Relaxed structures: P-6m2 LiPd(10-11) on Immm Nb3B4(011)

7 cells of LiPd(10-11) on 4 of Nb3B4(011), with [1-10-1] along [100]; the film is strained by −0.5% and −1.0% in the plane and +0.9% along its normal. The learned potential PET-MAD placed the film on the substrate, for up to three pairs of terminations. DFT then relaxed up to 6 Å on each side of the interface, with the rest of the substrate held and the rest of the film rigid, and the same atoms of each slab alone.

The interface (64 B, 42 Li, 48 Nb and 42 Pd atoms), relaxed in r2SCAN+rVV10:
196
Lattice="-6.2822 0 0 0 -14.4508 0 0 0 38.4" pbc="T T F"
B -4.71 -10.947 7.163
B -1.569 -10.947 7.163
B -6.281 -3.722 7.163
B -3.139 -3.722 7.163
B -6.28 -10.211 7.322
B -3.139 -10.211 7.322
B -4.71 -2.986 7.322
B -1.569 -2.986 7.322
Nb -3.142 -7.463 7.881
Nb -0.001 -7.463 7.881
Nb -4.712 -0.238 7.881
Nb -1.571 -0.238 7.881
Nb -3.141 -12.206 8.465
Nb 0 -12.206 8.465
Nb -4.712 -4.981 8.465
Nb -1.571 -4.981 8.465
Nb -4.712 -9.608 8.993
Nb -1.571 -9.608 8.993
Nb -3.141 -2.382 8.993
Nb 0 -2.382 8.993
B -3.141 -14.377 9.568
B 0 -14.377 9.568
B -4.712 -7.152 9.568
B -1.571 -7.152 9.568
B -4.713 -13.45 9.804
B -1.571 -13.45 9.804
B -3.142 -6.225 9.804
B -0.001 -6.225 9.804
B -4.713 -11.677 10.233
B -1.571 -11.677 10.233
B -3.142 -4.452 10.233
B -0.001 -4.452 10.233
B -3.142 -10.751 10.44
B -0.001 -10.751 10.44
B -4.713 -3.526 10.44
B -1.572 -3.526 10.44
Nb -3.141 -8.239 11.045
Nb 0 -8.239 11.045
Nb -4.712 -1.013 11.045
Nb -1.571 -1.013 11.045
Nb -3.141 -12.944 11.623
Nb 0 -12.944 11.623
Nb -4.711 -5.719 11.623
Nb -1.57 -5.719 11.623
Nb -4.712 -10.412 12.224
Nb -1.571 -10.412 12.224
Nb -3.142 -3.186 12.224
Nb -0.001 -3.186 12.224
B -4.712 -7.911 12.815
B -1.571 -7.911 12.815
B -3.141 -0.686 12.815
B 0 -0.686 12.815
B -4.712 -14.2 13.035
B -1.571 -14.2 13.035
B -3.141 -6.975 13.035
B 0 -6.975 13.035
B -4.712 -12.443 13.447
B -1.571 -12.443 13.447
B -3.141 -5.217 13.447
B 0 -5.217 13.447
B -3.141 -11.507 13.666
B 0 -11.507 13.666
B -4.712 -4.281 13.666
B -1.571 -4.281 13.666
Nb -4.704 -1.79 14.246
Nb -1.563 -1.79 14.247
Nb -3.147 -8.999 14.264
Nb -0.01 -8.999 14.256
Nb -6.278 -13.697 14.833
Nb -3.136 -13.698 14.831
Nb -4.72 -6.469 14.878
Nb -1.578 -6.468 14.877
Nb -4.715 -11.165 15.417
Nb -1.577 -11.167 15.415
Nb -3.136 -3.951 15.459
Nb -0.001 -3.949 15.452
B -4.731 -8.653 16.032
B -6.263 -1.438 16.015
B -3.119 -1.44 16.02
B -1.587 -8.649 16.052
B -4.694 -0.502 16.218
B -1.557 -0.504 16.221
B -3.158 -7.725 16.278
B -0.028 -7.726 16.27
B -4.7 -13.191 16.642
B -1.563 -13.192 16.626
B -3.151 -5.966 16.74
B -0.021 -5.964 16.733
B -6.28 -12.261 16.855
B -3.158 -12.264 16.851
B -4.72 -5.041 16.934
B -1.581 -5.039 16.943
Nb -0.021 -9.816 17.438
Nb -3.175 -9.803 17.473
Nb -4.674 -2.537 17.472
Nb -1.522 -2.531 17.498
Nb -6.258 -14.431 17.933
Nb -3.108 -14.426 17.948
Nb -4.763 -7.262 18.003
Nb -1.598 -7.254 18.078
Nb -1.584 -11.885 18.508
Nb -4.735 -11.95 18.636
Nb -6.28 -4.594 18.67
Nb -3.169 -4.647 18.681
B -1.622 -9.453 19.162
B -4.745 -9.39 19.184
B -3.053 -2.038 19.171
B -6.176 -1.933 19.261
B -4.623 -1.147 19.317
B -0.064 -8.651 19.414
B -3.224 -8.527 19.446
B -1.507 -1.074 19.407
Pd -0.026 -10.638 20.492
Pd -3.635 -6.588 20.545
Li -3.11 -10.579 20.614
Li -6.216 -6.872 20.595
Pd -1.362 -2.906 20.608
Li -4.328 -2.796 20.708
Li -1.332 -13.09 20.853
Pd -3.077 -0.608 20.902
Li -5.966 -0.495 20.941
Pd -4.567 -12.841 20.997
Li -1.688 -5.356 20.96
Pd -1.72 -8.493 21.1
Pd -5.521 -4.728 21.138
Li -4.747 -8.64 21.186
Li -4.6 -10.996 22.747
Li -3.58 -4.853 22.711
Li -2.842 -13.012 22.849
Li -5.658 -2.678 22.805
Li -1.209 -0.698 22.875
Pd -0.124 -12.805 23.043
Pd -1.841 -10.706 22.993
Li -0.066 -9.009 22.969
Li -1.836 -6.871 22.98
Pd -5.466 -6.638 23.073
Pd -1.037 -4.498 23.146
Pd -2.891 -2.491 23.073
Pd -4.632 -0.409 23.132
Pd -3.587 -8.629 23.218
Li -5.366 -4.665 24.82
Li -4.537 -12.931 24.875
Li -0.018 -10.899 24.884
Li -1.764 -8.839 24.92
Li -3.608 -6.712 24.913
Li -0.966 -2.606 24.915
Li -2.76 -0.549 24.906
Pd -1.917 -12.569 25.161
Pd -3.694 -10.522 25.154
Pd -5.481 -8.434 25.219
Pd -0.981 -6.352 25.212
Pd -2.828 -4.306 25.188
Pd -4.634 -2.25 25.185
Pd -0.151 -0.184 25.167
Li -6.277 -12.715 26.962
Li -1.79 -10.651 26.962
Li -3.585 -8.586 26.962
Li -5.38 -6.522 26.962
Li -0.892 -4.457 26.962
Li -2.687 -2.393 26.962
Li -4.482 -0.329 26.962
Pd -1.93 -14.39 27.259
Pd -3.725 -12.325 27.259
Pd -5.52 -10.261 27.259
Pd -1.032 -8.196 27.259
Pd -2.827 -6.132 27.259
Pd -4.622 -4.068 27.259
Pd -0.135 -2.003 27.259
Li -1.84 -12.504 29.059
Li -3.635 -10.44 29.059
Li -5.43 -8.375 29.059
Li -0.943 -6.311 29.059
Li -2.738 -4.247 29.059
Li -4.533 -2.182 29.059
Li -0.045 -0.118 29.059
Pd -3.738 -14.149 29.316
Pd -5.533 -12.084 29.316
Pd -1.046 -10.02 29.316
Pd -2.841 -7.955 29.316
Pd -4.636 -5.891 29.316
Pd -0.148 -3.827 29.316
Pd -1.943 -1.762 29.316
Li -1.887 -14.36 31.302
Pd -5.588 -13.944 31.295
Li -3.682 -12.295 31.302
Pd -1.101 -11.879 31.295
Li -5.477 -10.231 31.302
Pd -2.896 -9.815 31.295
Li -0.99 -8.167 31.302
Pd -4.691 -7.75 31.295
Li -2.784 -6.102 31.302
Pd -0.204 -5.686 31.295
Li -4.579 -4.038 31.302
Pd -1.998 -3.622 31.295
Li -0.092 -1.973 31.302
Pd -3.793 -1.557 31.295

The slab of Immm Nb3B4(011) alone (64 B and 48 Nb atoms), relaxed in r2SCAN+rVV10:
112
Lattice="-6.2822 0 0 0 -14.4508 0 0 0 25.6" pbc="T T F"
B -4.71 -10.947 6.722
B -1.569 -10.947 6.722
B -6.281 -3.722 6.722
B -3.139 -3.722 6.722
B -6.28 -10.211 6.881
B -3.139 -10.211 6.881
B -4.71 -2.986 6.881
B -1.569 -2.986 6.881
Nb -3.142 -7.463 7.441
Nb -0.001 -7.463 7.441
Nb -4.712 -0.238 7.441
Nb -1.571 -0.238 7.441
Nb -3.141 -12.206 8.025
Nb 0 -12.206 8.025
Nb -4.712 -4.981 8.025
Nb -1.571 -4.981 8.025
Nb -4.712 -9.608 8.552
Nb -1.571 -9.608 8.552
Nb -3.141 -2.382 8.552
Nb 0 -2.382 8.552
B -3.141 -14.377 9.127
B 0 -14.377 9.127
B -4.712 -7.152 9.127
B -1.571 -7.152 9.127
B -4.713 -13.45 9.363
B -1.571 -13.45 9.363
B -3.142 -6.225 9.363
B -0.001 -6.225 9.363
B -4.713 -11.677 9.792
B -1.571 -11.677 9.792
B -3.142 -4.452 9.792
B -0.001 -4.452 9.792
B -3.142 -10.751 9.999
B -0.001 -10.751 9.999
B -4.713 -3.526 9.999
B -1.572 -3.526 9.999
Nb -3.141 -8.239 10.604
Nb 0 -8.239 10.604
Nb -4.712 -1.013 10.604
Nb -1.571 -1.013 10.604
Nb -3.141 -12.944 11.182
Nb 0 -12.944 11.182
Nb -4.711 -5.719 11.182
Nb -1.57 -5.719 11.182
Nb -4.712 -10.412 11.783
Nb -1.571 -10.412 11.783
Nb -3.142 -3.186 11.783
Nb -0.001 -3.186 11.783
B -4.712 -7.911 12.375
B -1.571 -7.911 12.375
B -3.141 -0.686 12.375
B 0 -0.686 12.375
B -4.712 -14.2 12.594
B -1.571 -14.2 12.594
B -3.141 -6.975 12.594
B 0 -6.975 12.594
B -4.712 -12.443 13.006
B -1.571 -12.443 13.006
B -3.141 -5.217 13.006
B 0 -5.217 13.006
B -3.141 -11.507 13.226
B 0 -11.507 13.226
B -4.712 -4.281 13.226
B -1.571 -4.281 13.226
Nb -3.141 -9.001 13.814
Nb 0 -9.001 13.814
Nb -4.712 -1.775 13.814
Nb -1.571 -1.775 13.815
Nb -3.141 -13.693 14.419
Nb 0 -13.693 14.419
Nb -4.712 -6.468 14.419
Nb -1.571 -6.468 14.419
Nb -4.712 -11.174 14.989
Nb -1.571 -11.174 14.989
Nb -3.141 -3.948 14.989
Nb 0 -3.948 14.989
B -4.712 -8.647 15.595
B -1.571 -8.647 15.595
B -3.141 -1.422 15.595
B 0 -1.422 15.595
B -3.141 -7.724 15.817
B 0 -7.724 15.817
B -4.712 -0.499 15.817
B -1.571 -0.499 15.817
B -4.712 -13.181 16.259
B -1.571 -13.181 16.259
B -3.141 -5.956 16.259
B 0 -5.956 16.259
B -3.141 -12.26 16.471
B 0 -12.26 16.471
B -4.712 -5.035 16.471
B -1.571 -5.035 16.471
Nb -3.141 -9.805 17.01
Nb 0 -9.805 17.01
Nb -4.712 -2.579 17.01
Nb -1.571 -2.579 17.01
Nb -3.141 -14.441 17.574
Nb 0 -14.441 17.574
Nb -4.712 -7.216 17.574
Nb -1.571 -7.216 17.574
Nb -4.712 -11.845 18.141
Nb -1.571 -11.845 18.141
Nb -3.141 -4.62 18.141
Nb 0 -4.62 18.141
B -4.712 -9.222 18.719
B -1.571 -9.222 18.719
B -3.141 -1.996 18.719
B 0 -1.996 18.719
B -3.141 -8.513 18.852
B 0 -8.513 18.852
B -4.712 -1.287 18.852
B -1.571 -1.287 18.852
